Relaxed surfaces of La5Ti2O12 (C2/m)

Miller indices refer to the conventional cell with roughly a = 12.9 Å, b = 6.1 Å, c = 7.8 Å, beta = 107.3°. A slab's termination, or an adsorbate's site, needn't be the most stable one. Unless it was free, the lattice is the bulk crystal's, which may come from another functional.

A (11-2) slab (15 La, 36 O and 6 Ti atoms, net moment 2.6 μB), relaxed in RPBE:
57
Lattice="7.1876 0 0 -0.1871 12.5814 0 0 0 24.4828" pbc="T T F"
O 3.21 6.855 7.938
O 2.593 4.131 8.085
O 5.805 6.063 8.069
O 6.036 10.485 8.268
O 2.165 12.444 8.305
Ti 4.142 5.156 8.547
O 5.158 3.551 8.724
La 6.637 8.258 8.87
La 3.737 10.772 8.909
La 3.336 1.949 9.026
La 0.234 4.346 8.987
La -0.049 12.408 9.101
O 1.791 9.167 9.382
O 0.992 2.124 9.713
O 1.1 6.517 9.702
Ti 2.754 7.512 9.714
O 4.948 0.17 9.759
O 4.459 8.464 9.764
O 3.787 5.702 10.28
O 0.518 11.426 11.175
O 7.031 8.63 11.264
O 3.247 10.613 11.301
O 3.505 2.346 11.406
O 6.926 4.377 11.352
Ti 1.49 9.677 11.448
O 2.508 7.978 11.712
La 4.322 0.136 12.193
La 1.215 2.559 12.172
La 4.56 4.465 12.241
La 0.716 6.371 12.311
La 4.797 8.794 12.289
O 6.611 0.952 12.77
Ti 0.254 11.834 13.035
O 2.193 4.553 13.131
O 5.614 6.584 13.077
O 2.088 0.3 13.219
O 5.685 10.899 13.182
O 1.226 10.086 13.308
O 5.332 3.228 14.203
O 4.661 0.466 14.719
O 4.171 8.76 14.724
Ti 6.365 1.418 14.768
O 0.831 2.413 14.781
O 0.939 6.805 14.77
O -0.046 12.345 15.101
La 1.793 9.103 15.382
La 1.698 4.584 15.496
La 5.783 6.981 15.456
La 2.482 0.672 15.613
La 5.195 10.739 15.574
O 3.961 5.379 15.759
Ti 4.977 3.774 15.936
O 6.767 9.067 16.178
O 2.896 11.027 16.214
O 3.314 2.867 16.413
O 6.526 4.799 16.398
O 5.909 2.075 16.544

A (11-2) slab with N added as an adsorbate (15 La, 1 N, 36 O and 6 Ti atoms), relaxed in RPBE with the first 37 atoms held:
58
Lattice="7.1876 0 0 -0.1871 12.5814 0 0 0 24.4828" pbc="T T F"
O 3.21 6.855 6.688
O 2.593 4.131 6.835
O 5.805 6.063 6.819
O 6.036 10.485 7.018
O 2.165 12.444 7.055
Ti 4.142 5.156 7.297
O 5.158 3.551 7.474
La 6.637 8.258 7.62
La 0.234 4.346 7.737
La 3.737 10.772 7.659
La 3.336 1.949 7.776
La -0.049 12.408 7.851
O 1.791 9.167 8.132
O 4.948 0.17 8.509
O 0.992 2.124 8.463
O 1.1 6.517 8.452
Ti 2.754 7.512 8.464
O 4.459 8.464 8.514
O 3.787 5.702 9.03
O 0.518 11.426 9.925
O 7.031 8.63 10.014
O 6.926 4.377 10.102
O 3.247 10.613 10.051
O 3.505 2.346 10.156
Ti 1.49 9.677 10.198
O 2.508 7.978 10.462
La 4.322 0.136 10.943
La 1.215 2.559 10.922
La 4.56 4.465 10.991
La 4.797 8.794 11.039
La 0.716 6.371 11.061
O 6.611 0.952 11.52
O 5.614 6.584 11.827
Ti 0.254 11.834 11.785
O 2.193 4.553 11.881
O 5.685 10.899 11.932
O 2.088 0.3 11.969
O 1.199 10.152 12.122
Ti 6.357 1.426 13.335
O 5.306 3.209 13.329
O 4.178 8.767 13.523
O 4.676 0.57 13.579
O 0.751 2.449 13.639
O 0.964 6.798 13.553
O -0.101 12.414 13.9
La 1.807 9.095 14.119
La 1.693 4.68 14.195
La 5.799 7.1 14.19
La 5.194 10.761 14.325
La 2.398 0.557 14.361
O 3.977 5.376 14.797
O 6.766 9.102 14.917
O 2.867 11.033 14.945
Ti 5.137 3.994 14.985
O 6.657 4.902 15.253
O 3.15 2.741 15.624
N 3.929 2.055 16.493
O 5.145 2.557 16.476

A (11-2) slab (20 La, 48 O and 8 Ti atoms, net moment 1.7 μB), relaxed in r2SCAN with the first 31 atoms held:
76
Lattice="7.1081 0 0 -0.1547 12.4304 0 0 0 28.4467" pbc="T T F"
La 4.253 0.128 11.893
La 1.21 2.519 11.888
La 4.515 4.417 11.946
La 0.712 6.315 12.004
La 4.776 8.705 11.999
O 6.477 1.014 12.463
O 5.514 6.483 12.747
Ti 0.27 11.677 12.718
O 2.015 0.336 12.811
O 2.228 4.542 12.763
O 5.647 10.825 12.8
O 1.218 10.014 13.049
O 5.218 3.236 14.104
O 4.575 0.483 14.342
Ti 6.166 1.573 14.436
O 0.789 2.426 14.353
O 0.922 6.767 14.406
O 4.208 8.708 14.39
O -0.041 12.237 14.69
La 5.724 6.936 15.149
La 1.66 4.545 15.155
La 1.921 8.833 15.207
La 2.337 0.691 15.26
La 5.226 10.731 15.265
O 3.884 5.43 15.724
Ti 4.939 3.663 15.979
O 6.743 8.959 16.024
O 2.921 10.9 16.008
O 3.209 2.811 16.061
O 6.53 4.753 16.072
O 5.887 2 16.31
O 2.739 4.148 7.714
O 5.703 5.943 7.718
O 6.013 10.31 8.003
O 2.161 12.24 8.025
Ti 4.287 4.928 8.33
La 6.619 8.135 8.592
La 3.712 10.599 8.628
O 5.199 3.442 8.705
La 0.38 4.287 8.71
La 3.306 1.85 8.759
La -0.038 12.265 8.799
O 1.809 9.031 9.154
O 1.204 6.444 9.298
O 1.025 2.093 9.379
O 4.391 8.275 9.362
O 4.879 0.119 9.463
Ti 2.755 7.428 9.688
O 3.758 5.694 9.935
O 0.551 11.251 10.839
O 6.904 4.376 11.016
O 6.987 8.503 10.976
O 3.221 10.423 11.022
O 3.477 2.324 11.092
Ti 1.458 9.647 11.177
O 2.533 7.84 11.446
O 2.764 7.626 17.221
O 1.575 0.654 17.637
O 1.974 4.895 17.593
Ti 3.674 5.863 17.687
O 5.391 6.823 17.66
O 5.408 11.219 17.736
O 4.652 4.166 17.991
La 6.253 1.084 18.413
La 6.163 9.009 18.363
La 3.106 11.251 18.434
La 2.673 2.736 18.541
La 6.935 5.179 18.464
O 1.322 9.6 18.833
O 1.395 0.375 19.031
Ti 2.532 8.039 18.991
O 4.116 0.996 19.086
O 0.388 3.048 19.105
O 3.281 6.388 19.433
O 0.71 7.463 19.425
O 3.929 9.208 19.351

A (111) slab (15 La, 36 O and 6 Ti atoms, net moment 0.7 μB), relaxed in r2SCAN with the first 21 atoms held:
57
Lattice="7.1081 0 0 0.5173 9.8179 0 0 0 27.4973" pbc="T T F"
O 1.89 5.671 11.419
La 5.899 3.402 11.949
O 3.899 7.585 12.007
O 3.593 2.648 12.055
O 6.109 0.971 12.2
O 6.319 5.851 12.248
La 3.803 0.216 12.305
O 1.221 7.766 12.835
Ti 0.942 5.862 13.104
O 0.631 3.849 13.497
O 2.286 0.825 14.135
La 4.771 6.61 14.052
La 0 0 14.192
O 5.093 4.14 14.201
O 2.533 5.678 14.182
O 5.339 8.993 14.248
La 2.855 3.208 14.332
O 6.994 5.969 14.886
Ti 6.684 3.956 15.279
O 6.405 2.052 15.548
La 3.822 9.602 16.078
O 6.305 6.23 8.017
La 1.312 7.008 7.95
O 1.961 9.499 8.033
La 6.436 3.975 8.238
O 1.555 4.753 8.261
O 4.868 1.796 8.378
O 3.557 1.571 8.611
Ti 3.363 9.358 9.178
O 3.223 7.479 9.336
La 6.796 0.42 9.947
O 4.909 4.455 9.92
O 5.151 9.292 9.884
O 0.297 2.753 9.963
O 0.61 7.787 10.041
La 2.59 3.692 10.127
La 5.472 6.837 10.236
O 2.466 9.666 10.729
Ti 2.167 7.512 11.256
O 1.309 3.953 16.144
O 1.522 8.873 16.215
O 3.656 2.198 16.441
O 4.091 7.156 16.353
La 1.719 6.38 16.49
O 5.794 4.134 16.996
Ti 5.642 2.239 17.32
O 5.221 0.23 17.547
La 2.272 3.031 18.094
La 5.09 6.103 18.088
O 7.19 7.029 18.105
O 7.198 1.905 18.218
O 2.957 5.225 18.247
La 0.732 9.24 18.513
O 3.145 9.815 18.71
O 4.488 2.301 19.031
Ti 4.335 0.468 19.181
O 5.993 9.328 20.107

A (42-1) slab (25 La, 60 O and 10 Ti atoms, net moment 1 μB), relaxed in r2SCAN:
95
Lattice="8.989 0 0 -1.0201 14.5783 0 0 0 26.5358" pbc="T T F"
O 7.836 5.967 7.656
O 4.25 3.998 7.936
La 8.169 8.743 7.991
O 6.513 10.165 7.974
O 3.48 11.288 8.47
O 5.255 3.291 8.616
La 7.466 12.185 8.809
O 0.105 10.559 8.911
O 8.408 0 8.982
La 5.589 5.841 8.998
O 4.034 7.418 9.048
La 6.819 1.46 9.137
Ti -0.121 5.647 9.07
O 4.129 14.468 9.42
Ti 3.881 12.58 9.528
O 1.235 4.535 9.579
O 0.431 7.321 9.555
La 4.89 9.514 9.632
O 6.813 7.903 9.757
O 2.662 0.806 9.949
La 3.099 3.153 10.045
O 5.464 11.934 10.187
O 7.605 5.369 10.374
La 2.534 6.93 10.801
O 2.535 12.736 10.769
O 4.223 5.155 10.906
O -0.786 12.491 10.98
Ti 3.933 0.117 11.069
O 7.772 2.008 11.074
O 2.873 9.263 11.114
La 1.032 10.83 11.066
La 0.603 0.333 11.17
Ti 7.949 7.354 11.244
O 4.386 1.892 11.726
O 1.705 2.592 11.945
O -0.594 9.037 11.869
La -0.147 4.042 12.113
O 0.415 6.418 12.125
O 5.713 9.782 12.12
O 4.371 13.979 12.298
La 6.201 12.365 12.462
O 2.636 0.076 12.562
O 6.667 7.205 12.552
La 6.402 1.449 13.144
O 3.194 7.052 13.128
O 7.226 14.457 13.141
Ti 7.011 9.071 13.244
Ti 3.008 1.857 13.292
La 5.01 5.464 13.268
O 6.826 3.876 13.407
La 3.617 9.479 13.392
O 1.773 11.05 13.395
O 3.353 3.723 13.984
O 7.384 10.852 13.974
La 2.798 13.141 14.073
O 4.629 11.527 14.238
O 4.307 1.146 14.416
O 0.616 4.51 14.411
La 1.177 6.886 14.422
O 8.315 8.336 14.591
O 1.625 1.891 14.667
O 5.634 9.036 14.81
Ti 2.07 3.574 15.292
O 7.147 1.665 15.421
La 0.427 10.595 15.365
La -0.001 0.098 15.47
O 2.248 8.92 15.462
Ti 6.086 10.812 15.466
O 5.797 5.773 15.63
O 0.797 13.015 15.556
La 7.486 3.998 15.735
O 6.464 12.771 15.767
O 2.414 5.559 16.162
O 3.535 13.573 16.348
La 6.921 7.775 16.491
O 7.357 10.122 16.587
O 3.206 3.025 16.778
La 5.13 1.414 16.904
O 0.599 3.607 16.981
O -0.205 6.394 16.956
Ti 5.118 12.927 17.008
O 4.87 11.039 17.116
La 3.201 9.468 17.398
O 5.986 3.51 17.488
La 4.43 5.088 17.538
Ti 1.151 5.282 17.466
O 0.926 0.369 17.625
O 1.611 10.929 17.554
La 1.534 13.322 17.726
O 4.765 7.637 17.92
O 5.519 14.219 18.066
La 1.851 2.185 18.544
O 3.507 0.763 18.562
O 5.77 6.93 18.599
O 2.184 4.962 18.88

A (11-2) slab (20 La, 48 O and 8 Ti atoms, net moment 3.7 μB), relaxed in r2SCAN:
76
Lattice="7.1081 0 0 -0.1547 12.4304 0 0 0 27.6295" pbc="T T F"
O 3.177 6.79 7.928
O 2.599 4.119 8.092
O 5.755 5.983 8.09
O 5.991 10.348 8.259
O 2.173 12.289 8.289
Ti 4.124 5.112 8.576
O 5.114 3.523 8.79
La 6.613 8.155 8.859
La 3.706 10.608 8.87
La 3.321 1.925 8.991
La 0.271 4.302 8.974
La -0.037 12.27 9.102
O 1.784 9.063 9.375
O 4.888 0.16 9.693
O 0.996 2.095 9.651
O 1.119 6.439 9.672
O 4.42 8.346 9.701
Ti 2.735 7.445 9.775
O 3.755 5.668 10.277
O 0.532 11.274 11.116
O 6.979 8.521 11.234
O 3.221 10.469 11.245
O 3.492 2.321 11.331
O 6.876 4.324 11.31
Ti 1.461 9.628 11.438
O 2.507 7.882 11.658
La 4.246 0.117 12.129
La 1.234 2.535 12.118
La 4.548 4.387 12.183
La 4.766 8.699 12.242
La 0.721 6.314 12.255
O 6.478 1.026 12.7
O 2.255 4.539 13.025
O 5.527 6.475 12.991
O 5.646 10.81 13.045
Ti 0.25 11.708 13.031
O 2.018 0.324 13.062
O 1.219 10.005 13.275
O 5.218 3.245 14.355
O 4.573 0.496 14.568
Ti 6.186 1.542 14.598
O 0.79 2.44 14.584
O 0.909 6.775 14.638
O 4.181 8.711 14.604
O -0.042 12.224 14.929
La 1.67 4.551 15.387
La 5.715 6.936 15.375
La 1.888 8.864 15.447
La 2.345 0.703 15.501
La 5.203 10.716 15.512
O 3.929 5.368 15.971
Ti 4.975 3.622 16.191
O 6.668 8.926 16.319
O 2.944 10.929 16.298
O 3.215 2.781 16.385
O 6.565 4.729 16.396
O 5.904 1.976 16.514
O 2.681 7.582 17.352
O 1.703 0.66 17.937
O 2.016 4.905 17.928
Ti 3.701 5.805 17.855
O 5.317 6.811 17.958
O 5.44 11.155 17.979
O 4.652 4.188 18.255
La 6.473 0.981 18.528
La 3.115 11.326 18.639
La 6.166 8.948 18.656
La 2.73 2.642 18.759
La 6.931 5.096 18.771
O 1.322 9.727 18.839
Ti 2.312 8.139 19.053
O 4.263 0.962 19.341
O 0.445 2.902 19.37
O 0.681 7.267 19.54
O 3.837 9.132 19.537
O 3.259 6.46 19.702

A (310) slab (20 La, 48 O and 8 Ti atoms, net moment 4 μB), relaxed in r2SCAN:
76
Lattice="7.7324 0 0 1.9085 10.9828 0 0 0 29.2468" pbc="T T F"
O 7.353 4.113 8.003
O 1.97 0.974 8.757
O 5.821 0.959 8.793
O 5.792 8.361 8.808
O 1.918 8.281 8.875
Ti 6.266 4.96 9.055
O 4.737 6.208 9.194
La 3.748 9.74 9.287
La 7.844 9.737 9.338
La 7.809 2.114 9.555
La 2.012 5.996 9.608
La 3.859 1.954 9.835
O 7.355 6.133 9.914
O 2.079 3.659 10.142
O 5.767 3.613 10.171
O 5.756 10.645 10.442
Ti 5.732 7.307 10.538
O 1.922 10.694 10.53
O 4.39 8.43 11.232
O 7.073 8.511 11.263
O 2 6.125 11.87
O 7.738 2.308 12.028
O 5.668 6.169 12.006
O 3.903 2.361 12.189
Ti 5.805 9.857 12.219
La 1.882 3.778 12.593
La 5.875 3.809 12.646
La 0.013 0.026 12.93
O 7.095 10.976 12.949
O 2.56 0.017 12.96
La 7.816 7.133 13.163
La 3.766 7.134 13.261
O 5.781 8.554 13.62
O 1.895 8.685 13.673
Ti 3.846 1.232 13.797
O 3.841 4.766 13.818
O 7.743 4.819 13.855
O 2.539 2.492 14.611
O 5.193 2.543 14.635
O 7.722 0.216 15.392
O 3.891 0.27 15.428
Ti 3.886 3.803 15.45
O 7.746 7.333 15.574
O 3.859 7.464 15.627
La 5.875 8.884 15.986
La 1.825 8.885 16.084
O 2.546 5.042 16.297
O 5.172 5.019 16.287
La 7.719 5.009 16.316
La 1.858 1.226 16.601
La 5.85 1.257 16.654
Ti 3.835 6.161 17.027
O 3.83 2.674 17.057
O 7.727 2.727 17.219
O 3.973 9.85 17.241
O 7.641 9.893 17.377
O 2.568 7.507 17.984
O 5.251 7.589 18.015
O 7.719 5.324 18.717
Ti 3.909 8.711 18.709
O 3.885 5.373 18.804
O 1.965 1.423 19.075
O 5.654 1.376 19.105
O 2.285 9.885 19.332
La 3.874 3.082 19.412
La 7.629 10.023 19.639
La 7.656 2.922 19.692
La 1.797 6.281 19.909
La 5.893 6.278 19.96
O 4.904 9.81 20.053
Ti 1.466 0.076 20.192
O 3.849 7.658 20.438
O 7.723 7.738 20.371
O 1.911 4.077 20.454
O 5.762 4.061 20.489
O 0.38 0.922 21.244

A (110) slab (20 La, 48 O and 8 Ti atoms, net moment 4 μB), relaxed in r2SCAN:
76
Lattice="7.7324 0 0 3.8169 13.6943 0 0 0 26.542" pbc="T T F"
O 6.066 13.661 7.944
La 7.64 0.187 8.042
O 5.303 0.738 8.126
O 9.976 11.254 8.055
O 5.906 9.084 8.273
O 3.836 2.444 8.384
O 7.82 2.343 8.45
Ti 3.583 0.574 8.925
La 5.903 3.316 9.421
Ti 5.903 7.674 9.404
La 7.813 10.45 9.421
O 6.003 5.839 9.496
La 1.916 3.433 9.583
La 3.918 10.3 9.605
O 3.876 12.645 10
O 7.794 12.689 9.977
O 2.017 5.618 10.197
O 4.484 8.126 10.442
O 2.69 1.337 10.546
O 7.248 8.261 10.515
O 9.674 10.458 10.904
O 5.921 10.598 10.879
O 5.563 1.556 10.998
O 4.015 3.712 11.005
O 7.725 3.708 11.056
La 3.773 6.041 11.637
La 7.896 6.057 11.55
La 9.707 12.938 11.589
La 5.748 12.954 11.644
Ti 4.059 2.021 11.912
Ti 5.98 8.945 12.105
O 5.857 7.108 12.596
O 3.898 0.228 12.688
O 7.776 0.304 12.794
O 9.692 7.168 12.775
O 4.518 9.551 13.06
O 2.47 2.703 13.231
La 7.618 2.686 13.195
O 7.171 9.529 13.311
La 9.756 9.545 13.347
O 5.123 2.68 13.482
O 9.597 11.927 13.748
O 7.682 5.064 13.767
O 3.784 5.124 13.946
O 5.743 12.004 13.854
Ti 3.661 3.287 14.437
Ti 5.582 10.211 14.63
La 5.868 6.191 14.905
La 7.709 12.972 14.898
La 1.745 6.174 14.992
La 3.75 12.988 14.953
O 5.626 8.52 15.537
O 9.648 8.524 15.486
O 4.078 10.676 15.544
O 7.699 1.774 15.638
O 3.72 1.633 15.663
O 2.393 3.97 16.026
O 6.951 10.894 15.996
O 5.157 4.106 16.1
O 7.624 6.614 16.345
O 9.582 13.281 16.542
O 5.664 13.237 16.565
La 5.723 1.932 16.937
O 3.638 6.392 17.046
La 7.725 8.799 16.959
La 1.828 1.782 17.121
Ti 3.738 4.558 17.138
La 3.738 8.916 17.121
Ti 6.058 11.658 17.617
O 9.553 9.889 18.092
O 5.805 9.788 18.158
O 3.735 3.147 18.269
O 4.338 11.493 18.416
O 7.397 0.978 18.487
La 9.734 12.045 18.5
O 7.392 12.265 18.598

A (510) slab (25 La, 60 O and 10 Ti atoms, net moment 4.8 μB), relaxed in r2SCAN with the first 37 atoms held:
95
Lattice="7.7324 0 0 1.9085 16.3736 0 0 0 28.0808" pbc="T T F"
La 7.786 7.058 12.233
O 7.715 2.112 12.286
O 3.865 2.204 12.307
La 3.789 7.034 12.292
O 7.095 13.567 12.333
La 5.852 3.71 12.414
O 5.776 8.54 12.399
O 1.925 8.632 12.419
O 4.454 13.551 12.372
La 1.855 3.686 12.472
Ti 5.775 15.042 12.952
O 3.865 4.867 13.383
O 7.715 4.948 13.433
La 0 0 13.491
O 2.559 0.007 13.473
O 1.925 11.426 13.548
O 7.082 16.366 13.508
O 5.776 11.506 13.598
Ti 3.866 1.332 14.029
La 7.786 12.687 14.509
O 2.546 2.807 14.648
O 5.187 2.822 14.609
O 7.715 7.741 14.562
O 3.865 7.834 14.583
La 3.789 12.663 14.568
La 1.855 9.316 14.748
La 5.852 9.339 14.689
O 5.776 14.169 14.674
O 1.925 14.262 14.695
Ti 3.866 4.297 15.228
O 2.559 5.636 15.749
O 3.865 10.496 15.659
O 7.715 10.577 15.709
O 7.749 0.682 15.824
O 5.174 5.622 15.784
La 7.732 5.629 15.767
O 3.867 0.762 15.874
O 3.777 3.45 7.957
O 6.544 5.53 8.384
Ti 5.156 4.242 8.726
La 1.952 4.927 9.04
O 1.859 0.136 9.245
O 5.735 0.165 9.244
O 4.135 5.589 9.409
Ti 5.823 6.814 9.627
La 3.763 1.322 9.909
La 7.685 1.279 10.002
O 5.729 3.063 9.992
O 7.093 8.087 10.014
O 4.561 8.181 9.983
O 5.749 13.013 10.049
O 1.756 3.042 10.088
O 1.888 12.877 10.149
La 3.739 14.396 10.231
La 7.744 14.408 10.191
Ti 5.763 9.437 10.846
O 7.099 10.775 11.136
O 5.744 15.61 11.12
O 1.857 5.766 11.171
O 5.908 5.952 11.241
O 4.463 10.766 11.158
O 1.866 15.641 11.226
La 1.912 10.848 11.324
Ti 5.776 12.177 11.701
Ti 3.896 6.918 16.28
La 5.864 1.92 16.788
La 1.879 2.023 16.802
O 3.858 13.456 16.791
O 5.192 8.4 16.887
O 2.5 8.473 16.948
O 7.778 13.321 16.924
O 3.87 3.46 16.987
O 7.749 3.544 17.027
La 1.836 14.979 16.977
La 5.879 14.974 17.092
Ti 3.845 9.733 17.529
O 7.737 16.183 17.76
O 5.369 11.083 17.918
La 7.831 11.104 17.934
O 3.831 16.218 17.864
O 3.851 6.404 18.123
O 7.754 6.351 18.054
O 2.657 11.264 18.24
Ti 4.182 12.426 18.26
La 5.902 7.613 19.044
La 1.871 7.575 19.081
O 7.779 9.084 19.148
O 1.96 2.836 19.223
O 5.845 2.751 19.201
La 3.902 4.343 19.234
O 3.894 8.97 19.209
O 4.989 13.685 19.169
La 7.721 4.309 19.315
O 1.924 5.394 20.043
O 5.812 5.502 20.035

A (11-1) slab (15 La, 36 O and 6 Ti atoms, net moment 2.8 μB), relaxed in r2SCAN:
57
Lattice="7.1081 0 0 2.4387 8.6519 0 0 0 28.3413" pbc="T T F"
O 3.825 2.825 7.858
La 2.244 4.707 7.923
O 6.312 1.928 8.097
O 8.61 6.85 8.104
Ti 5.356 3.556 8.539
O 7.063 4.415 8.484
O 4.436 5.321 8.636
La 6.302 6.907 8.742
O 4.733 8.599 8.869
La 2.474 8.565 9.467
La 3.261 1.648 10.194
O 2.486 4.14 10.151
O 5.125 3.332 10.339
O 7.277 8.425 10.274
Ti 4.066 5.152 10.796
O 5.85 5.893 10.896
O 1.001 1.623 10.974
O 3.14 6.741 11.07
La 7.401 3.934 11.193
La 6.688 7.557 12.501
O 3.52 1.258 12.607
O 3.832 4.768 12.61
O 8.25 5.595 12.697
Ti 2.837 6.457 13.006
La 1.232 1.13 13.384
O 6.799 3.056 13.358
O 4.457 7.4 13.434
O 8.919 8.163 13.364
La 4.515 2.862 14.171
O 7.011 6.976 14.908
O 2.23 2.668 14.984
La 7.798 4.593 14.957
O 2.549 6.212 14.977
Ti 8.632 7.918 15.335
O 0.779 0.129 15.644
O 5.197 0.955 15.731
O 5.509 4.466 15.735
La 4.78 6.818 15.84
La 1.629 1.789 17.148
O 8.328 7.634 17.272
O 8.029 4.1 17.367
O 5.618 8.482 17.445
Ti 4.963 0.571 17.546
O 3.905 2.391 18.002
La 5.769 4.075 18.147
O 4.191 5.95 18.068
O 6.543 1.583 18.19
La 1.886 5.811 18.875
O 6.736 5.776 19.472
La 5.166 7.468 19.599
O 4.593 0.402 19.706
Ti 3.673 2.167 19.802
O 1.966 1.308 19.857
O 2.718 3.795 20.244
O 2.858 7.525 20.238
La 6.785 1.016 20.418
O 5.204 2.898 20.484
